Relaxed structures from a DFT study of As on P's site at the Ga core of the Lomer edge dislocation in GaP (F-43m)

They can include metastable forms and reference structures, such as a clean host or a free molecule. Learned potentials proposed many of the starting structures, and made any amorphous part.

The defect in the dipole's cell (AsGa280P279), relaxed in r2SCAN:
560
Lattice="19.1433 -19.3605 -1.9294 19.1434 19.3605 1.9258 0 0 15.4207" pbc="T T T"
Ga 19.17 -17.302 -0.002
P 17.366 -15.869 -0.002
P 21.183 -15.92 -0.002
Ga 19.657 -11.772 -0.002
Ga 23.492 -11.804 -0.003
Ga 15.913 -11.675 0.001
Ga 12.146 -11.507 -0.001
P 25.492 -10.457 -0.003
P 21.593 -10.388 -0.002
P 10.207 -10.254 -0.002
P 14.082 -10.268 0.004
P 17.821 -10.338 -0.001
Ga 8.292 -6.414 0
Ga 12.122 -6.413 -0.001
Ga 15.872 -6.31 -0.002
Ga 19.592 -6.221 -0.002
Ga 23.449 -6.209 -0.003
Ga 27.378 -6.127 -0.003
Ga 31.323 -6.127 -0.003
P 10.207 -5.163 0.018
P 6.458 -5.023 0
P 13.956 -5.023 0
P 17.657 -4.84 -0.002
P 21.468 -4.828 -0.002
P 25.355 -4.771 -0.003
P 33.347 -4.771 -0.003
P 29.351 -4.657 -0.003
Ga 8.995 -1.174 0.008
Ga 11.419 -1.174 0.008
Ga 5.323 -0.79 0
Ga 15.09 -0.789 -0.002
Ga 1.469 -0.714 0
Ga 18.945 -0.714 -0.002
Ga 22.83 -0.67 -0.002
Ga 35.871 -0.67 -0.003
Ga 26.781 -0.576 -0.002
Ga 31.92 -0.575 -0.003
P 18.788 -18.649 1.926
Ga 21.396 -14.553 1.926
Ga 17.585 -14.51 1.927
P 23.404 -13.199 1.925
P 19.543 -13.14 1.926
P 15.838 -12.999 1.928
Ga 10.207 -8.963 1.926
Ga 14.069 -8.969 1.927
Ga 17.823 -8.997 1.926
Ga 21.597 -8.998 1.925
Ga 25.484 -9.025 1.925
P 8.271 -7.706 1.927
P 12.143 -7.705 1.926
P 15.947 -7.625 1.926
P 19.689 -7.59 1.926
P 23.53 -7.613 1.925
P 27.417 -7.564 1.925
Ga 10.207 -3.879 1.936
Ga 6.578 -3.713 1.927
Ga 13.836 -3.713 1.927
Ga 17.464 -3.483 1.926
Ga 21.284 -3.452 1.925
Ga 25.222 -3.373 1.925
Ga 33.479 -3.373 1.925
Ga 29.351 -3.225 1.925
P 8.452 -2.424 1.928
P 11.962 -2.425 1.929
P 4.918 -2.127 1.927
P 15.496 -2.127 1.926
P 19.283 -2.065 1.926
P 23.143 -2.033 1.925
P 35.557 -2.033 1.924
P 27.151 -1.928 1.925
P 31.55 -1.928 1.925
Ga 7.856 1.838 1.929
Ga 12.558 1.838 1.929
Ga 3.885 2.013 1.928
Ga 16.529 2.013 1.926
Ga 20.388 2.058 1.926
Ga 24.174 2.118 1.926
Ga 34.528 2.119 1.924
Ga 27.701 2.574 1.925
Ga 31.001 2.575 1.925
P 10.207 2.988 1.927
P 5.987 3.335 1.928
P 14.427 3.334 1.928
P 18.374 3.441 1.926
P 22.192 3.491 1.926
P 25.757 3.77 1.925
P 32.944 3.77 1.924
P 29.351 4.12 1.925
Ga 8.268 7.416 1.927
Ga 12.146 7.416 1.926
Ga 16.065 7.556 1.926
Ga 19.901 7.588 1.926
Ga 23.645 7.685 1.928
Ga 27.412 7.853 1.926
P 10.207 8.882 1.927
P 14.066 8.904 1.926
P 17.965 8.972 1.926
P 21.736 9.023 1.926
P 25.476 9.092 1.931
Ga 19.965 13.139 1.926
Ga 23.686 13.051 1.925
Ga 16.109 13.151 1.926
P 18.089 14.533 1.926
P 21.9 14.52 1.926
Ga 19.17 -17.303 3.853
P 17.366 -15.871 3.853
P 21.184 -15.92 3.853
Ga 19.656 -11.772 3.853
Ga 23.492 -11.804 3.853
Ga 15.909 -11.672 3.854
Ga 12.146 -11.507 3.854
P 25.491 -10.456 3.853
P 21.592 -10.388 3.853
P 10.207 -10.255 3.854
P 14.078 -10.263 3.854
P 17.82 -10.337 3.854
Ga 8.293 -6.415 3.854
Ga 12.12 -6.415 3.854
Ga 15.87 -6.309 3.854
Ga 19.591 -6.221 3.853
Ga 23.449 -6.209 3.853
Ga 27.378 -6.127 3.852
Ga 31.323 -6.127 3.852
P 10.207 -5.163 3.855
P 6.46 -5.022 3.854
P 13.954 -5.022 3.854
P 17.656 -4.84 3.853
P 21.468 -4.827 3.853
P 25.354 -4.771 3.853
P 33.347 -4.771 3.852
P 29.351 -4.657 3.852
Ga 8.996 -1.184 3.854
Ga 11.418 -1.184 3.854
Ga 5.324 -0.789 3.855
Ga 15.089 -0.789 3.853
Ga 1.469 -0.715 3.855
Ga 18.944 -0.715 3.853
Ga 22.83 -0.67 3.853
Ga 35.871 -0.67 3.852
Ga 26.781 -0.576 3.853
Ga 31.92 -0.576 3.852
P 7.424 0.519 3.855
P 12.989 0.519 3.854
P 3.519 0.667 3.855
P 16.895 0.667 3.853
P 20.769 0.712 3.853
P 24.656 0.784 3.853
P 34.045 0.785 3.852
P 28.231 1.293 3.852
P 30.471 1.293 3.852
Ga 10.207 4.453 3.854
Ga 6.149 4.719 3.854
Ga 14.265 4.718 3.854
Ga 18.162 4.807 3.854
Ga 21.973 4.849 3.854
Ga 25.659 5.092 3.853
Ga 33.043 5.092 3.852
Ga 29.351 5.366 3.853
P 8.247 5.972 3.854
P 12.168 5.971 3.854
P 16.153 6.161 3.854
P 20.015 6.22 3.854
P 23.719 6.362 3.855
P 27.418 6.57 3.853
P 31.284 6.571 3.852
Ga 10.207 10.327 3.854
Ga 14.074 10.335 3.854
Ga 17.96 10.362 3.854
Ga 21.734 10.364 3.853
Ga 25.488 10.391 3.854
P 16.028 11.747 3.854
P 23.61 11.735 3.853
P 12.141 11.797 3.854
P 19.868 11.77 3.854
Ga 18.273 15.908 3.854
Ga 22.094 15.878 3.853
P 20.274 17.295 3.853
P 18.788 -18.648 5.781
Ga 21.397 -14.553 5.781
Ga 17.585 -14.51 5.78
P 23.405 -13.201 5.78
P 19.543 -13.14 5.781
P 15.838 -12.998 5.78
Ga 10.207 -8.964 5.781
Ga 14.07 -8.969 5.781
Ga 17.823 -8.997 5.781
Ga 21.597 -8.998 5.781
Ga 25.484 -9.025 5.78
P 8.271 -7.707 5.781
P 12.143 -7.706 5.781
P 15.947 -7.625 5.781
P 19.689 -7.59 5.781
P 23.53 -7.613 5.78
P 27.417 -7.564 5.78
Ga 10.207 -3.878 5.773
Ga 6.578 -3.713 5.781
Ga 13.836 -3.713 5.781
Ga 17.464 -3.483 5.781
Ga 21.284 -3.452 5.78
Ga 25.222 -3.373 5.78
Ga 33.479 -3.373 5.78
Ga 29.351 -3.224 5.78
P 8.452 -2.424 5.78
P 11.962 -2.425 5.781
P 4.918 -2.127 5.782
P 15.496 -2.127 5.781
P 19.283 -2.065 5.781
P 23.143 -2.033 5.781
P 35.558 -2.033 5.779
P 27.152 -1.928 5.78
P 31.55 -1.928 5.78
Ga 7.856 1.838 5.78
Ga 12.558 1.839 5.779
Ga 3.885 2.013 5.782
Ga 16.529 2.013 5.781
Ga 20.388 2.057 5.781
Ga 24.174 2.117 5.781
Ga 34.528 2.118 5.779
Ga 27.701 2.573 5.78
Ga 31.001 2.574 5.78
P 10.207 2.988 5.781
P 5.987 3.335 5.781
P 14.427 3.335 5.78
P 18.374 3.44 5.781
P 22.192 3.489 5.781
P 25.757 3.769 5.78
P 32.944 3.77 5.78
P 29.351 4.119 5.78
Ga 8.268 7.416 5.782
Ga 12.146 7.416 5.782
Ga 16.066 7.556 5.782
Ga 19.902 7.588 5.781
Ga 23.648 7.689 5.78
Ga 27.412 7.854 5.78
P 10.207 8.882 5.782
P 14.066 8.904 5.782
P 17.965 8.972 5.782
P 21.737 9.023 5.781
P 25.479 9.097 5.78
Ga 19.966 13.139 5.781
Ga 23.687 13.051 5.78
Ga 16.109 13.152 5.782
P 18.09 14.533 5.781
P 21.901 14.52 5.781
Ga 19.17 -17.303 7.709
P 17.366 -15.869 7.708
P 21.184 -15.92 7.708
Ga 19.657 -11.773 7.708
Ga 23.493 -11.805 7.708
Ga 15.912 -11.675 7.707
Ga 12.146 -11.507 7.708
P 25.492 -10.457 7.708
P 21.593 -10.388 7.708
P 10.207 -10.256 7.708
P 14.082 -10.268 7.704
P 17.822 -10.338 7.708
Ga 8.291 -6.415 7.708
Ga 12.123 -6.415 7.708
Ga 15.872 -6.31 7.709
Ga 19.592 -6.221 7.708
Ga 23.449 -6.209 7.708
Ga 27.379 -6.127 7.708
Ga 31.323 -6.127 7.708
P 10.207 -5.165 7.69
P 6.458 -5.023 7.708
P 13.956 -5.023 7.708
P 17.657 -4.84 7.708
P 21.468 -4.827 7.708
P 25.355 -4.771 7.708
P 33.347 -4.771 7.707
P 29.351 -4.657 7.708
Ga 8.995 -1.174 7.701
Ga 11.42 -1.174 7.701
Ga 5.324 -0.79 7.71
Ga 15.09 -0.789 7.709
Ga 1.469 -0.715 7.71
Ga 18.945 -0.715 7.708
Ga 22.83 -0.67 7.708
Ga 35.871 -0.67 7.707
Ga 26.781 -0.576 7.708
Ga 31.92 -0.576 7.707
P 7.42 0.525 7.706
P 12.993 0.525 7.705
P 3.518 0.667 7.71
P 16.895 0.667 7.708
P 20.77 0.712 7.708
P 24.656 0.784 7.708
P 34.045 0.785 7.707
P 28.231 1.293 7.708
P 30.471 1.294 7.708
Ga 10.207 4.452 7.709
Ga 6.151 4.715 7.71
Ga 14.264 4.715 7.709
Ga 18.161 4.807 7.709
Ga 21.973 4.849 7.708
Ga 25.658 5.091 7.708
Ga 33.043 5.092 7.707
Ga 29.351 5.366 7.707
P 8.247 5.97 7.71
P 12.167 5.97 7.709
P 16.152 6.159 7.709
P 20.015 6.22 7.708
P 23.719 6.362 7.706
P 27.417 6.57 7.707
P 31.284 6.571 7.707
Ga 10.207 10.327 7.71
Ga 14.074 10.335 7.709
Ga 17.96 10.362 7.709
Ga 21.734 10.364 7.708
Ga 25.488 10.391 7.707
P 16.028 11.747 7.709
P 23.61 11.735 7.708
P 12.141 11.797 7.709
P 19.868 11.77 7.709
Ga 18.274 15.908 7.709
Ga 22.094 15.878 7.709
P 20.274 17.296 7.709
P 18.788 -18.648 9.636
Ga 21.397 -14.553 9.636
Ga 17.584 -14.509 9.636
P 23.405 -13.201 9.635
P 19.543 -13.14 9.636
P 15.838 -12.996 9.636
Ga 10.207 -8.965 9.637
Ga 14.077 -8.977 9.631
Ga 17.825 -8.997 9.636
Ga 21.599 -8.999 9.635
Ga 25.484 -9.025 9.635
P 8.263 -7.718 9.628
P 12.151 -7.718 9.627
P 15.95 -7.626 9.636
P 19.691 -7.591 9.636
P 23.531 -7.613 9.635
P 27.417 -7.564 9.635
Ga 10.207 -3.845 9.578
Ga 6.578 -3.715 9.634
Ga 13.836 -3.715 9.635
Ga 17.466 -3.483 9.636
Ga 21.285 -3.453 9.636
Ga 25.223 -3.373 9.635
Ga 33.479 -3.373 9.635
Ga 29.351 -3.224 9.635
P 8.442 -2.41 9.626
P 11.972 -2.41 9.627
P 4.917 -2.128 9.638
P 15.497 -2.128 9.636
P 19.285 -2.065 9.636
P 23.144 -2.033 9.636
P 35.557 -2.033 9.635
P 27.152 -1.928 9.635
P 31.55 -1.928 9.635
Ga 7.858 1.833 9.637
Ga 12.556 1.833 9.637
Ga 3.885 2.013 9.638
Ga 16.529 2.013 9.636
Ga 20.388 2.058 9.636
Ga 24.174 2.118 9.636
Ga 34.528 2.118 9.634
Ga 27.701 2.574 9.635
Ga 31.001 2.575 9.635
P 10.207 2.986 9.637
P 5.989 3.332 9.638
P 14.425 3.331 9.637
P 18.374 3.44 9.636
P 22.192 3.49 9.636
P 25.757 3.77 9.635
P 32.944 3.77 9.635
P 29.351 4.12 9.635
Ga 8.268 7.415 9.637
Ga 12.146 7.415 9.637
Ga 16.065 7.555 9.637
Ga 19.901 7.588 9.636
Ga 23.645 7.685 9.633
Ga 27.411 7.853 9.635
P 10.207 8.882 9.637
P 14.066 8.903 9.637
P 17.964 8.971 9.636
P 21.736 9.023 9.635
P 25.475 9.092 9.631
Ga 19.965 13.139 9.636
Ga 23.685 13.05 9.636
Ga 16.108 13.151 9.637
P 18.089 14.533 9.636
P 21.9 14.52 9.636
Ga 19.17 -17.302 11.564
P 17.366 -15.869 11.564
P 21.184 -15.92 11.563
Ga 19.657 -11.772 11.564
Ga 23.493 -11.805 11.563
Ga 15.91 -11.672 11.564
Ga 12.147 -11.506 11.564
P 25.492 -10.457 11.563
P 21.593 -10.388 11.563
P 10.207 -10.255 11.564
P 14.08 -10.263 11.564
P 17.821 -10.337 11.564
Ga 8.241 -6.45 11.564
Ga 12.171 -6.449 11.564
Ga 15.884 -6.308 11.564
Ga 19.598 -6.222 11.564
Ga 23.452 -6.209 11.563
Ga 27.379 -6.127 11.563
Ga 31.322 -6.127 11.563
As 10.206 -5.157 11.563
P 6.442 -5.02 11.564
P 13.971 -5.022 11.564
P 17.667 -4.839 11.564
P 21.472 -4.827 11.563
P 25.356 -4.771 11.563
P 33.345 -4.771 11.563
P 29.351 -4.656 11.563
Ga 8.997 -1.191 11.565
Ga 11.416 -1.191 11.565
Ga 5.325 -0.79 11.565
Ga 15.088 -0.79 11.564
Ga 1.469 -0.715 11.566
Ga 18.945 -0.715 11.564
Ga 22.83 -0.67 11.563
Ga 35.871 -0.67 11.562
Ga 26.781 -0.575 11.563
Ga 31.92 -0.575 11.563
P 7.427 0.516 11.565
P 12.986 0.516 11.564
P 3.519 0.666 11.566
P 16.894 0.666 11.564
P 20.769 0.712 11.564
P 24.656 0.784 11.564
P 34.046 0.785 11.562
P 28.23 1.294 11.563
P 30.471 1.294 11.563
Ga 10.207 4.451 11.565
Ga 6.151 4.715 11.565
Ga 14.264 4.715 11.564
Ga 18.161 4.807 11.564
Ga 21.974 4.851 11.564
Ga 25.658 5.092 11.563
Ga 33.043 5.093 11.562
Ga 29.351 5.368 11.563
P 8.247 5.97 11.565
P 12.167 5.97 11.565
P 16.152 6.159 11.564
P 20.015 6.22 11.564
P 23.72 6.364 11.563
P 27.417 6.571 11.563
P 31.284 6.572 11.562
Ga 10.207 10.326 11.565
Ga 14.073 10.335 11.564
Ga 17.959 10.361 11.564
Ga 21.732 10.363 11.563
Ga 25.481 10.383 11.557
P 16.027 11.747 11.564
P 23.608 11.735 11.563
P 12.14 11.797 11.564
P 19.866 11.769 11.564
Ga 18.272 15.908 11.564
Ga 22.091 15.877 11.564
P 20.272 17.296 11.564
P 18.787 -18.648 13.492
Ga 21.396 -14.553 13.491
Ga 17.584 -14.509 13.491
P 23.405 -13.201 13.491
P 19.543 -13.14 13.491
P 15.838 -12.997 13.492
Ga 10.208 -8.963 13.49
Ga 14.077 -8.978 13.499
Ga 17.825 -8.997 13.492
Ga 21.599 -8.999 13.491
Ga 25.484 -9.025 13.49
P 8.263 -7.717 13.501
P 12.151 -7.717 13.5
P 15.949 -7.626 13.492
P 19.691 -7.591 13.491
P 23.531 -7.613 13.491
P 27.417 -7.564 13.49
Ga 10.207 -3.848 13.546
Ga 6.579 -3.714 13.494
Ga 13.835 -3.715 13.493
Ga 17.465 -3.482 13.491
Ga 21.285 -3.452 13.491
Ga 25.223 -3.373 13.491
Ga 33.479 -3.373 13.49
Ga 29.351 -3.224 13.49
P 8.443 -2.411 13.503
P 11.97 -2.411 13.504
P 4.917 -2.128 13.493
P 15.496 -2.128 13.491
P 19.285 -2.064 13.492
P 23.144 -2.033 13.491
P 35.557 -2.033 13.49
P 27.152 -1.928 13.491
P 31.55 -1.928 13.49
Ga 7.858 1.833 13.492
Ga 12.556 1.833 13.492
Ga 3.885 2.013 13.493
Ga 16.529 2.013 13.491
Ga 20.388 2.058 13.491
Ga 24.174 2.118 13.491
Ga 34.528 2.119 13.49
Ga 27.701 2.575 13.49
Ga 31.001 2.575 13.49
P 10.207 2.986 13.492
P 5.989 3.332 13.492
P 14.425 3.331 13.492
P 18.374 3.44 13.492
P 22.192 3.491 13.491
P 25.757 3.77 13.491
P 32.944 3.771 13.49
P 29.351 4.121 13.49
Ga 8.268 7.415 13.492
Ga 12.146 7.415 13.492
Ga 16.065 7.555 13.492
Ga 19.902 7.588 13.491
Ga 23.648 7.688 13.491
Ga 27.411 7.854 13.491
P 10.207 8.882 13.492
P 14.066 8.903 13.492
P 17.965 8.971 13.492
P 21.737 9.023 13.491
P 25.478 9.098 13.491
Ga 19.959 13.138 13.492
Ga 23.673 13.052 13.491
Ga 16.106 13.151 13.492
P 18.085 14.533 13.492
P 21.89 14.521 13.491
P 7.42 0.524 15.424
P 12.993 0.524 15.423
P 3.518 0.667 15.421
P 16.895 0.667 15.419
P 20.77 0.712 15.419
P 24.656 0.784 15.419
P 34.045 0.785 15.417
P 28.23 1.294 15.418
P 30.471 1.294 15.418
Ga 10.207 4.452 15.42
Ga 6.15 4.715 15.42
Ga 14.264 4.715 15.419
Ga 18.161 4.807 15.419
Ga 21.974 4.851 15.419
Ga 25.659 5.092 15.418
Ga 33.043 5.093 15.418
Ga 29.351 5.368 15.418
P 8.247 5.97 15.42
P 12.167 5.97 15.42
P 16.152 6.159 15.419
P 20.015 6.22 15.419
P 23.72 6.364 15.419
P 27.417 6.571 15.418
P 31.284 6.572 15.418
Ga 10.207 10.326 15.42
Ga 14.073 10.335 15.42
Ga 17.959 10.361 15.42
Ga 21.733 10.363 15.419
Ga 25.481 10.382 15.426
P 16.027 11.747 15.42
P 23.609 11.735 15.419
P 12.14 11.797 15.42
P 19.866 11.769 15.419
Ga 18.272 15.908 15.419
Ga 22.092 15.878 15.419
P 20.272 17.296 15.419
